Relaxed structures from a DFT study of these cases:
- an O vacancy with added 2 H near the interface of amorphous HfO2 on amorphous InGaZn4O7
- an O vacancy near the interface of amorphous HfO2 on amorphous InGaZn4O7

They can include metastable forms and reference structures, such as a clean host or a free molecule. Learned potentials proposed many of the starting structures, and made any amorphous part.

A periodic cell (Ga11H2Hf40In11O156Zn44, charge +2), relaxed in r2SCAN:
264
Lattice="11 0 0 0 11 0 0 0 26.5684" pbc="T T T"
O 4.438 8.556 0.118
O 10.949 7.051 0.534
O 2.983 6.41 0.635
In 1.461 2.482 0.845
O 9.736 9.44 0.838
O 6.806 8.912 0.888
Zn 7.354 7.049 1.113
Zn 0.159 10.748 1.05
O 6.184 5.5 1.292
O 1.916 9.947 1.307
Zn 5.899 1.746 1.442
Zn 2.893 8.331 1.435
O 1.3 4.447 1.484
O 5.187 10.925 1.474
In 8.006 10.461 1.579
O 10.855 1.528 2.01
Zn 4.443 5.963 1.982
Zn 3.34 0.03 2.126
Zn 10.184 7.873 2.179
O 7.809 1.407 2.26
O 2.618 1.817 2.47
O 5.368 3.219 2.538
Zn 5.551 9.101 2.486
O 8.891 4.097 2.669
Zn 6.914 4.319 2.695
Ga 9.296 2.333 2.761
O 8.431 7.23 2.77
O 4.235 7.772 2.851
Zn 1.467 5.161 3.229
O 3.451 5.4 3.613
O 0.114 6.509 3.64
O 7.04 9.934 3.561
Zn 0.979 1.821 3.717
In 3.725 3.187 3.733
O 10.255 9.172 3.896
O 3.981 10.566 3.988
In 9.038 5.687 4.118
Zn 5.78 0.213 4.383
O 1.713 3.508 4.438
Zn 8.208 8.674 4.439
O 9.955 1.872 4.502
O 7.076 4.875 4.605
Ga 3.604 7.033 4.603
O 2.187 8.359 4.55
Zn 10.132 10.935 4.718
Ga 0.401 7.957 4.766
O 5.029 2.057 5.025
O 1.265 0.296 5.104
Ga 2.735 10.031 5.168
Zn 6.357 3.368 5.484
O 8.274 7.192 5.66
O 5.046 7.395 5.69
Zn 1.056 4.684 5.916
O 10.055 4.965 5.86
Zn 9.564 3.069 6.097
Zn 6.519 6.149 6.075
O 8.88 10.41 6.103
O 2.378 6.107 6.247
O 5.999 10.856 6.382
O 0.091 7.957 6.577
Ga 1.175 1.358 6.652
O 7.766 2.437 6.731
Zn 5.36 8.994 6.719
Zn 4.668 1.321 6.771
Ga 7.679 0.521 6.942
O 0.453 3.005 6.936
O 5.356 4.526 6.879
O 3.271 9.5 6.895
In 9.467 6.582 7.319
O 2.848 1.149 7.414
Zn 10.18 9.586 7.354
Zn 3.706 5.314 7.467
Zn 1.978 7.687 7.555
O 0.098 0.307 7.729
O 7.637 5.54 7.967
O 6.338 8.365 8.333
In 6.604 3.672 8.414
O 5.225 2.059 8.501
Ga 2.64 10.482 8.481
Zn 0.629 3.932 8.718
O 9.374 8.431 8.747
O 7.686 0.314 8.76
O 10.679 5.621 8.76
O 3.483 6.924 8.828
O 2.595 4.185 8.874
O 1.459 9.099 8.892
Zn 3.293 2.39 9.195
Zn 4.614 8.395 9.395
Ga 0.214 0.964 9.459
Zn 5.729 0.591 9.626
In 6.729 6.5 9.575
O 4.181 10.281 9.615
O 2.018 0.798 9.843
O 10.684 2.647 9.831
In 7.69 9.403 9.794
O 5.336 4.951 10.04
In 10.874 8.988 10.294
O 7.366 3.162 10.435
In 3.272 5.549 10.436
O 10.082 10.95 10.445
Zn 8.264 1.389 10.491
Ga 10.241 5.971 10.489
O 6.056 8.07 10.83
O 8.386 6.194 10.89
O 4.029 2.136 11.032
O 6.87 0.04 11.107
O 0.489 7.181 11.111
Zn 5.543 3.373 11.312
In 3.304 0.041 11.525
O 8.915 8.94 11.507
Zn 8.36 4.361 11.688
O 10.37 4.606 11.749
Zn 10.744 2.695 11.774
O 2.277 4.634 12.073
O 3.665 6.995 12.085
O 1.552 9.918 12.058
Zn 2.005 8.043 12.159
Zn 9.4 10.65 12.344
O 9.097 1.64 12.37
Zn 2.704 2.741 12.44
Ga 5.163 8.027 12.471
Zn 8.186 7.508 12.573
O 4.682 9.808 12.683
Zn 6.43 10.818 12.966
O 0.968 2 13.086
O 5.043 3.991 13.134
Zn 0.353 5.613 13.141
O 3.623 1.084 13.436
O 6.399 7.034 13.448
O 8.123 4.225 13.627
Zn 3.41 5.208 13.554
O 9.566 6.721 13.722
O 6.606 1.667 13.805
O 1.366 7.241 13.808
Zn 0.988 10.954 13.772
Ga 8.337 2.389 13.92
Zn 6.38 5.084 13.955
O 7.243 9.431 14.094
O 10.088 10.066 14.065
Zn 10.66 8.211 14.324
Hf 4.798 2.3 14.581
Zn 4.046 10.381 14.614
O 2.882 3.337 14.715
O 10.915 4.62 14.833
Hf 0.84 2.8 15.042
O 4.491 8.387 14.974
O 2.184 9.83 15.006
O 9.666 2.204 15.214
Hf 9.166 5.598 15.435
O 3.257 5.896 15.379
Hf 2.53 7.802 15.409
O 7.035 5.893 15.648
Hf 6.348 7.836 15.56
Hf 8.52 10.013 15.57
O 0.874 0.903 15.659
O 4.838 0.743 15.942
O 5.197 3.776 15.981
O 8.696 7.911 15.965
O 0.629 8.044 16.181
O 7.738 0.779 16.29
O 8.262 4.034 16.443
O 6.698 9.487 16.72
Hf 3.334 4.425 16.76
O 10.066 9.954 16.81
O 1.689 3.279 16.906
Hf 1.153 10.334 16.868
Hf 8.919 2.255 17.171
O 9.847 5.973 17.339
O 5.393 6.83 17.254
O 2.817 8.697 17.333
Hf 6.551 4.725 17.429
Hf 6.126 0.273 17.474
Hf 10.209 7.934 17.597
O 2.035 0.611 18.095
H 3.894 9.983 18.076
O 10.315 3.485 18.201
O 2.769 5.937 18.151
O 10.243 1.012 18.26
O 7.237 2.793 18.276
O 4.746 4.212 18.381
Hf 3.962 7.522 18.415
Hf 0.957 2.21 18.58
O 4.708 9.833 18.609
O 0.325 9.402 18.735
O 7.581 0.229 18.92
O 7.566 5.822 18.888
O 8.748 8.603 18.885
O 5.133 1.436 19.136
Hf 9.491 5.023 19.251
O 2.261 3.623 19.437
O 0.41 6.902 19.386
Hf 9.447 10.547 19.496
H 5.58 7.396 19.824
Hf 4.205 3.173 20.037
Hf 1.8 5.495 20.116
Hf 7.237 1.916 20.273
O 2.97 7.467 20.337
Hf 7.717 7.614 20.27
O 8.626 3.566 20.403
Hf 1.105 8.684 20.412
Hf 4.398 10.927 20.432
O 2.472 10.198 20.512
O 0.637 1.881 20.579
O 10.931 4.63 20.746
O 9.014 1.041 20.796
O 9.071 6.41 20.914
O 5.921 3.356 21.054
O 3.629 4.996 21.148
O 10.932 10.267 21.069
O 3.405 1.538 21.157
O 6.183 0.434 21.342
O 8.388 9.438 21.257
Hf 10.016 2.631 21.601
Hf 4.682 7.288 21.717
O 4.778 9.349 21.699
Hf 1.634 0.592 21.853
O 6.701 7.875 22.054
O 10.97 7.944 22.105
O 1.471 5.954 22.251
Hf 10.232 5.837 22.505
O 7.883 2.446 22.632
O 5.723 5.801 22.64
Hf 6.619 9.971 22.664
Hf 9.889 9.807 22.832
O 10.871 1.071 22.946
Hf 6.592 3.992 22.935
O 1.793 3.248 22.958
O 1.769 9.641 23
Hf 3.03 4.648 23.132
O 10.328 3.88 23.206
O 8.278 5.441 23.344
O 3.571 7.289 23.336
Hf 1.508 7.664 23.537
O 8.29 10.832 23.512
O 4.669 3.414 23.595
O 2.351 0.954 23.795
O 8.808 8.225 23.782
Hf 7.125 7.001 24.094
O 5.764 0.511 24.163
O 6.041 8.807 24.421
Hf 0.601 2.393 24.477
O 10.924 6.623 24.474
Hf 7.773 1.436 24.647
O 10.851 9.532 24.677
Hf 4.101 1.832 24.835
O 2.449 5.66 24.81
O 7.243 3.54 24.931
Zn 9.194 4.034 24.927
O 9.577 2.012 25.07
Hf 1.891 10.372 25.055
O 5.604 6.039 25.225
O 2.166 8.341 25.329
Hf 3.935 7.106 25.482
O 2.458 2.849 25.602
O 0.04 4.015 25.75
Hf 9.834 8.042 25.657
O 3.724 10.966 25.72
O 8.187 6.905 25.889
O 0.831 0.83 26.031
Hf 5.606 10.112 26.032
O 7.339 0.281 26.267
O 5.214 2.515 26.32
Zn 5.959 4.34 26.257
Hf 1.116 5.591 26.412

A periodic cell (Ga11H2Hf40In11O156Zn44, charge +2), relaxed in r2SCAN:
264
Lattice="11 0 0 0 11 0 0 0 26.5684" pbc="T T T"
O 4.413 8.602 0.117
O 10.932 7.108 0.527
O 2.955 6.452 0.655
In 1.484 2.506 0.846
O 9.721 9.493 0.842
O 6.793 8.964 0.893
Zn 7.348 7.103 1.111
Zn 0.155 10.784 1.058
O 6.181 5.552 1.312
Zn 5.904 1.792 1.436
Zn 2.88 8.367 1.442
O 1.893 9.977 1.379
O 1.27 4.466 1.476
O 5.184 10.97 1.505
In 7.994 10.515 1.575
O 10.863 1.565 2.016
Zn 4.43 5.996 1.977
Zn 3.338 0.055 2.14
Zn 10.172 7.915 2.171
O 7.802 1.444 2.298
O 2.63 1.85 2.473
Zn 5.552 9.133 2.492
O 5.385 3.253 2.562
O 8.902 4.125 2.665
Zn 6.927 4.357 2.693
Ga 9.303 2.361 2.766
O 8.428 7.254 2.774
O 4.242 7.8 2.855
Zn 1.466 5.167 3.226
O 3.446 5.42 3.61
O 0.113 6.51 3.637
O 7.051 9.952 3.567
Zn 0.987 1.835 3.717
In 3.736 3.209 3.742
O 10.265 9.175 3.892
O 3.99 10.575 3.995
In 9.05 5.703 4.114
Zn 5.79 0.23 4.374
O 1.721 3.519 4.444
Zn 8.21 8.674 4.431
O 9.961 1.878 4.505
O 7.096 4.875 4.617
Ga 3.625 7.052 4.587
O 2.192 8.352 4.558
Zn 10.139 10.94 4.702
Ga 0.404 7.954 4.76
O 5.036 2.056 5.026
O 1.27 0.295 5.093
Ga 2.74 10.03 5.161
Zn 6.371 3.36 5.469
O 8.28 7.193 5.663
O 5.053 7.383 5.697
Zn 1.054 4.677 5.925
O 10.058 4.957 5.858
Zn 9.564 3.065 6.095
Zn 6.53 6.142 6.078
O 8.905 10.404 6.1
O 2.375 6.088 6.273
O 6.014 10.848 6.381
Ga 1.183 1.342 6.647
O 0.092 7.937 6.569
O 7.772 2.423 6.736
Zn 5.377 8.987 6.717
Zn 4.675 1.307 6.764
Ga 7.696 0.507 6.927
O 0.452 2.983 6.939
O 5.358 4.504 6.875
O 3.295 9.487 6.876
In 9.476 6.56 7.314
Zn 10.194 9.564 7.346
O 2.857 1.131 7.405
Zn 3.713 5.293 7.466
Zn 1.995 7.656 7.538
O 0.129 0.277 7.732
O 7.643 5.514 7.968
O 6.358 8.337 8.328
In 6.595 3.645 8.405
O 5.237 2.018 8.509
Ga 2.669 10.451 8.457
O 7.721 0.272 8.748
Zn 0.641 3.874 8.726
O 10.673 5.554 8.75
O 9.403 8.389 8.742
O 3.501 6.883 8.849
O 2.605 4.14 8.884
O 1.492 9.059 8.861
Zn 3.322 2.353 9.202
Zn 4.636 8.354 9.399
Ga 0.257 0.915 9.463
Zn 5.785 0.523 9.578
In 6.737 6.445 9.585
O 4.226 10.253 9.567
O 2.064 0.764 9.841
In 7.708 9.336 9.779
O 10.721 2.588 9.873
O 5.347 4.89 10.034
In 10.927 8.916 10.276
Zn 8.276 1.374 10.424
O 7.372 3.127 10.417
In 3.292 5.484 10.438
O 10.129 10.866 10.418
Ga 10.259 5.887 10.48
O 6.058 7.989 10.83
O 8.41 6.11 10.901
O 4.045 2.129 11.061
O 0.505 7.099 11.102
O 6.923 10.992 11.1
Zn 5.572 3.36 11.359
In 3.38 0.006 11.492
O 8.912 8.851 11.502
Zn 8.393 4.264 11.673
Zn 10.778 2.619 11.829
O 10.398 4.544 11.769
O 1.635 9.792 11.893
O 2.262 4.6 12.098
O 3.708 6.874 12.113
Zn 2.07 7.937 12.106
Zn 9.318 10.623 12.222
O 9.077 1.62 12.314
Zn 2.747 2.674 12.452
Zn 8.253 7.371 12.545
Ga 5.169 7.964 12.498
O 4.7 9.74 12.565
Zn 6.336 10.815 12.936
O 0.992 1.792 13.122
Zn 0.561 5.502 13.057
O 5.142 4.029 13.169
O 3.758 0.968 13.471
O 6.477 7.062 13.463
Zn 1.015 10.808 13.49
O 8.168 4.136 13.616
Zn 3.502 5.168 13.582
O 6.542 1.632 13.807
O 1.348 7.226 13.768
Ga 8.269 2.298 13.886
O 9.506 6.694 13.904
O 10.179 10.034 13.87
Zn 6.448 5.099 14.05
Zn 10.673 8.172 14.309
O 7.119 9.626 14.294
O 2.958 3.234 14.431
Zn 4.041 10.352 14.645
Hf 4.824 2.288 14.703
O 10.96 4.348 14.674
O 4.433 8.362 14.794
Hf 1.122 2.774 15.036
O 2.055 9.977 14.956
O 9.305 1.55 15.21
Hf 8.689 10.403 15.346
Hf 9.257 5.282 15.363
O 3.132 5.886 15.389
Hf 2.536 7.804 15.367
Hf 6.47 7.908 15.535
O 7.25 5.954 15.662
O 5.176 3.87 16.017
O 4.736 0.775 16.089
O 8.423 8.41 16.121
O 0.611 8.084 16.155
O 0.877 1.257 16.268
O 8.212 3.787 16.294
O 7.472 0.531 16.527
O 10.175 10.085 16.626
O 1.888 3.535 16.808
Hf 1.193 10.314 16.858
O 5.815 9.154 17.015
Hf 3.467 4.769 17.084
O 5.335 6.619 17.09
O 9.795 6.08 17.153
O 2.863 8.84 17.189
Hf 8.698 2.062 17.302
Hf 6.622 4.764 17.425
Hf 10.034 8.091 17.449
Hf 5.844 0.107 17.695
O 10.291 3.552 18.093
Hf 4.36 8.004 18.185
O 2.107 0.57 18.278
O 10.179 1.071 18.334
Hf 0.933 2.351 18.334
O 2.966 6.284 18.315
O 7.293 2.995 18.43
O 4.902 4.3 18.504
O 0.308 9.436 18.649
O 7.667 5.944 18.832
O 8.726 8.74 18.907
O 7.575 0.448 18.973
H 2.228 0.088 19.145
O 4.858 9.807 19.095
O 5.076 1.476 19.206
O 2.329 3.791 19.218
Hf 9.575 5.128 19.218
O 0.342 6.916 19.371
Hf 9.399 10.661 19.601
H 5.61 7.368 19.833
Hf 4.186 3.227 20.077
Hf 1.876 5.655 20.079
Hf 7.724 7.682 20.279
O 0.745 1.96 20.409
Hf 7.269 2.06 20.423
Hf 1.063 8.726 20.372
O 8.717 3.696 20.457
O 2.851 7.611 20.543
O 2.428 10.333 20.479
Hf 4.437 10.986 20.633
O 0.016 4.686 20.685
O 9.06 1.183 20.889
O 9.069 6.472 20.928
O 10.933 10.351 21.05
O 5.888 3.473 21.093
O 3.398 1.655 21.243
O 3.555 4.987 21.201
O 8.408 9.534 21.291
O 6.248 0.491 21.417
Hf 10.213 2.767 21.494
Hf 4.637 7.433 21.738
Hf 1.629 0.708 21.86
O 6.683 8.001 22.026
O 4.702 9.476 21.974
O 10.967 8.025 22.078
O 1.417 5.984 22.299
Hf 10.221 5.906 22.513
O 5.716 5.934 22.62
O 7.689 2.501 22.667
Hf 6.661 10.024 22.731
Hf 9.909 9.9 22.837
O 10.871 1.165 22.903
O 1.675 3.23 22.884
Hf 6.505 4.101 22.992
O 1.729 9.735 22.994
Hf 2.902 4.652 23.14
O 10.284 3.951 23.161
O 8.26 5.51 23.393
O 3.557 7.318 23.375
Hf 1.512 7.738 23.503
O 4.594 3.501 23.628
O 8.311 10.914 23.561
O 2.357 1.011 23.813
O 8.794 8.31 23.771
Hf 7.111 7.08 24.103
O 5.731 0.583 24.218
Hf 0.532 2.449 24.493
O 10.909 6.72 24.451
O 6.075 8.881 24.469
Hf 7.728 1.529 24.642
O 10.832 9.628 24.694
O 2.416 5.694 24.833
Hf 4.077 1.887 24.857
Zn 9.142 4.139 24.892
O 7.201 3.615 24.975
Hf 1.876 10.432 25.043
O 9.543 2.093 25.058
O 5.594 6.098 25.228
O 2.15 8.403 25.313
Hf 3.903 7.136 25.493
O 2.398 2.934 25.57
Hf 9.826 8.114 25.646
O 10.979 4.109 25.708
O 3.687 0.037 25.774
O 8.178 6.982 25.89
O 0.81 0.884 26.039
Hf 5.58 10.177 26.056
O 7.296 0.381 26.298
Zn 5.927 4.404 26.285
O 5.142 2.598 26.363
Hf 1.083 5.63 26.418

A periodic cell (Ga11H2Hf40In11O156Zn44, charge +2), relaxed in r2SCAN:
264
Lattice="11 0 0 0 11 0 0 0 26.5684" pbc="T T T"
O 4.431 8.544 0.144
O 10.948 7.047 0.541
O 2.974 6.404 0.652
O 9.733 9.435 0.837
In 1.454 2.467 0.853
O 6.8 8.908 0.907
Zn 7.35 7.045 1.127
Zn 0.165 10.734 1.06
O 6.179 5.494 1.296
O 1.907 9.931 1.369
Zn 5.892 1.741 1.454
O 1.289 4.433 1.494
Zn 2.888 8.319 1.462
O 5.178 10.921 1.489
In 8.006 10.457 1.588
O 10.85 1.519 2.017
Zn 4.442 5.959 1.996
Zn 3.334 0.023 2.151
Zn 10.184 7.87 2.186
O 7.806 1.405 2.262
O 2.614 1.814 2.482
O 5.363 3.218 2.543
Zn 5.548 9.098 2.51
O 8.887 4.094 2.68
Zn 6.911 4.316 2.703
Ga 9.293 2.33 2.768
O 8.431 7.23 2.779
O 4.238 7.764 2.873
Zn 1.463 5.156 3.236
O 3.446 5.395 3.624
O 0.114 6.509 3.648
O 7.041 9.937 3.573
Zn 0.975 1.82 3.725
In 3.721 3.185 3.742
O 10.251 9.173 3.904
O 3.985 10.564 4.008
In 9.034 5.688 4.127
Zn 5.782 0.216 4.398
O 1.708 3.506 4.449
O 9.953 1.873 4.51
Zn 8.21 8.68 4.453
O 7.07 4.88 4.611
Ga 3.598 7.027 4.623
O 2.184 8.359 4.562
Zn 10.131 10.936 4.728
Ga 0.399 7.958 4.774
O 5.029 2.06 5.034
O 1.262 0.298 5.115
Ga 2.731 10.031 5.181
Zn 6.355 3.372 5.495
O 8.271 7.194 5.67
O 5.04 7.396 5.709
Zn 1.054 4.688 5.924
O 10.052 4.971 5.87
Zn 9.562 3.073 6.105
Zn 6.516 6.153 6.086
O 8.878 10.412 6.112
O 2.379 6.112 6.252
O 5.997 10.861 6.396
O 0.089 7.961 6.585
Ga 1.172 1.365 6.66
O 7.765 2.443 6.739
Zn 5.356 8.998 6.733
Zn 4.667 1.327 6.781
O 0.451 3.012 6.946
O 5.352 4.53 6.886
O 3.265 9.503 6.909
Ga 7.679 0.526 6.951
In 9.462 6.59 7.33
O 2.845 1.156 7.422
Zn 10.182 9.592 7.367
Zn 3.705 5.324 7.478
Zn 1.976 7.7 7.562
O 0.089 0.32 7.736
O 7.629 5.552 7.978
O 6.333 8.377 8.35
In 6.598 3.684 8.424
O 5.22 2.069 8.511
Ga 2.633 10.492 8.49
Zn 0.621 3.944 8.728
O 7.683 0.325 8.768
O 10.667 5.629 8.775
O 3.476 6.939 8.837
O 9.371 8.44 8.759
O 2.588 4.199 8.88
O 1.447 9.112 8.897
Zn 3.286 2.403 9.2
Zn 4.608 8.407 9.413
Ga 0.204 0.976 9.466
Zn 5.723 0.596 9.628
In 6.721 6.513 9.589
O 4.172 10.293 9.626
O 2.008 0.811 9.849
O 10.676 2.659 9.841
In 7.689 9.414 9.804
O 5.325 4.965 10.042
In 10.872 9.002 10.311
O 7.357 3.179 10.45
In 3.262 5.563 10.444
Zn 8.252 1.403 10.498
Ga 10.228 5.983 10.503
O 10.073 10.963 10.455
O 6.047 8.082 10.847
O 8.374 6.208 10.907
O 4.011 2.161 11.039
O 6.863 0.051 11.111
O 0.482 7.19 11.121
Zn 5.53 3.389 11.316
In 3.289 0.057 11.533
O 8.912 8.951 11.517
Zn 8.345 4.379 11.709
Zn 10.727 2.705 11.785
O 10.352 4.618 11.765
O 2.255 4.657 12.079
O 3.66 7.006 12.099
O 1.539 9.925 12.059
Zn 2 8.053 12.169
O 9.081 1.653 12.378
Zn 2.675 2.761 12.438
Zn 9.39 10.664 12.354
Ga 5.155 8.044 12.491
Zn 8.173 7.532 12.591
O 4.67 9.827 12.69
Zn 6.417 10.839 12.969
O 0.95 2.007 13.096
O 5.032 4.025 13.132
Zn 0.355 5.618 13.149
O 3.599 1.102 13.434
O 6.392 7.055 13.47
Zn 3.392 5.234 13.561
O 8.111 4.243 13.655
O 9.553 6.737 13.739
O 6.584 1.695 13.791
O 1.361 7.248 13.816
Zn 0.978 10.967 13.785
Ga 8.319 2.4 13.925
Zn 6.362 5.108 13.976
O 7.245 9.457 14.087
O 10.085 10.08 14.072
Zn 10.66 8.224 14.323
Hf 4.772 2.335 14.56
Zn 4.035 10.4 14.623
O 2.862 3.363 14.697
O 10.906 4.628 14.841
O 4.483 8.404 14.975
O 2.176 9.844 15.008
Hf 0.835 2.806 15.055
O 9.656 2.222 15.214
Hf 9.154 5.597 15.432
O 3.251 5.914 15.394
Hf 2.523 7.819 15.42
Hf 6.338 7.863 15.582
Hf 8.511 10.036 15.572
O 0.867 0.911 15.681
O 7.021 5.91 15.672
O 4.817 0.783 15.922
O 5.183 3.798 15.977
O 8.665 7.943 15.979
O 0.61 8.061 16.18
O 7.732 0.813 16.264
O 8.248 4.05 16.483
O 6.679 9.547 16.71
Hf 3.326 4.442 16.778
O 10.052 9.985 16.829
O 1.703 3.276 16.911
Hf 1.169 10.334 16.89
Hf 8.92 2.264 17.166
O 9.835 5.992 17.33
O 5.387 6.875 17.279
O 2.795 8.709 17.337
Hf 6.11 0.383 17.447
Hf 6.536 4.732 17.438
Hf 10.174 7.953 17.583
O 1.997 0.625 18.122
O 7.165 2.693 18.223
O 10.332 3.512 18.153
O 2.768 5.94 18.17
O 10.198 1.041 18.306
O 4.739 4.199 18.391
Hf 3.933 7.573 18.419
Hf 0.939 2.22 18.592
O 0.296 9.388 18.742
O 5.014 9.664 18.739
H 5.916 9.308 18.779
O 7.558 0.189 18.925
O 7.571 5.785 18.902
O 8.701 8.574 18.894
O 5.077 1.394 19.113
Hf 9.512 5.025 19.237
O 2.255 3.615 19.449
O 0.394 6.882 19.402
Hf 9.424 10.528 19.498
H 5.611 7.34 19.857
Hf 4.192 3.154 20.046
Hf 1.805 5.489 20.121
Hf 7.232 1.881 20.26
O 8.642 3.506 20.325
O 2.966 7.464 20.348
Hf 7.726 7.581 20.322
Hf 1.089 8.666 20.416
Hf 4.388 10.889 20.423
O 2.47 10.174 20.485
O 0.624 1.872 20.591
O 10.931 4.608 20.748
O 8.99 0.996 20.826
O 9.068 6.362 20.941
O 5.922 3.325 21.047
O 10.931 10.256 21.072
O 3.4 1.514 21.158
O 3.628 4.982 21.157
O 6.162 0.418 21.342
O 8.394 9.406 21.265
Hf 9.992 2.606 21.602
Hf 4.68 7.276 21.728
O 4.754 9.339 21.735
Hf 1.628 0.573 21.842
O 6.691 7.879 22.089
O 10.96 7.934 22.113
O 1.465 5.945 22.261
Hf 10.247 5.809 22.517
O 7.897 2.452 22.624
O 5.739 5.785 22.629
Hf 6.585 9.974 22.699
Hf 9.873 9.801 22.829
Hf 6.583 3.974 22.937
O 10.871 1.052 22.952
O 1.798 3.253 22.98
O 1.783 9.626 22.985
Hf 3.035 4.651 23.146
O 10.329 3.854 23.203
O 3.565 7.247 23.344
O 8.285 5.426 23.376
Hf 1.502 7.659 23.542
O 8.277 10.828 23.514
O 4.667 3.403 23.6
O 2.349 0.946 23.786
O 8.796 8.227 23.803
Hf 7.123 6.991 24.11
O 5.757 0.496 24.164
O 6.022 8.793 24.449
Hf 0.599 2.384 24.477
O 10.923 6.614 24.482
Hf 7.77 1.426 24.661
O 10.862 9.51 24.664
Hf 4.091 1.823 24.842
O 2.446 5.646 24.834
O 7.23 3.52 24.931
Zn 9.186 4.029 24.923
Hf 1.887 10.367 25.035
O 9.572 2.002 25.074
O 5.595 6.024 25.226
O 2.178 8.343 25.325
Hf 3.929 7.098 25.499
O 2.453 2.83 25.613
Hf 9.831 8.037 25.664
O 3.714 10.955 25.724
O 0.033 4.005 25.75
O 8.183 6.901 25.904
O 0.829 0.81 26.032
Hf 5.593 10.1 26.056
O 7.332 0.271 26.274
O 5.208 2.502 26.326
Zn 5.951 4.329 26.263
Hf 1.108 5.578 26.425
